Hexagonal Y3NTe3 from first principles

This crystal was built from Sc3NTe3 (P-62m; itself a randomly generated crystal) by replacing Sc by Y.

Method
Structure relaxed by PBEsol in the program VASP. Also run on that structure: r2SCAN (VASP). Relaxed separately: the machine-learned potential PET-OMat-S.

Computing times, on virtual CPUs of a shared server
Method | k-points | One run
PBEsol (VASP) | 6×6×10 | 4.6 min on 1 CPU
r2SCAN (VASP) | 6×6×10 | 9.2 min on 2 CPUs
PET-OMat-S | n/a | under 1 s on 1 CPU
One run is the wall time to compute the 7-atom cell from scratch, at fixed geometry with those k-points, plus any analysis of its bands, orbitals and charges, which differs between methods.

Spin-orbit coupling is left out of the properties listed below, though the crystal holds Te.

Structure
The crystal is hexagonal (P-62m). Its primitive cell in fractional coordinates:
a, b, c = 7.402, 7.402, 4.006 Å; α, β, γ = 90°, 90°, 120°
N 0 0 0.5
Y 0.7201 0.7201 0.5
Y 0.2799 0 0.5
Y 0 0.2799 0.5
Te 0.3765 0.3765 0
Te 0.6235 0 0
Te 0 0.6235 0

Y has 1 N at 2.07 and 6 Te at 3.21 to 3.24 Å.

Properties
Band gap (eV): PBEsol gives 0.00, r2SCAN gives 0.32
Formation energy (eV/atom): PBEsol gives −1.433, PET-OMat-S gives −1.434
Volume per atom (Å³): PBEsol gives 27.16, PET-OMat-S gives 28.41
Bulk modulus (GPa): PET-OMat-S gives 48
Harmonic-mean electron mass (m_e): r2SCAN gives 0.265
Harmonic-mean hole mass (m_e): r2SCAN gives 1.76
Highest TO phonon at Γ (cm⁻¹): PET-OMat-S gives 604

It has no band gap in PBEsol.

Stability
At 0 K, local-orbital PBE in the program SIESTA finds no imaginary vibration at the zone centre.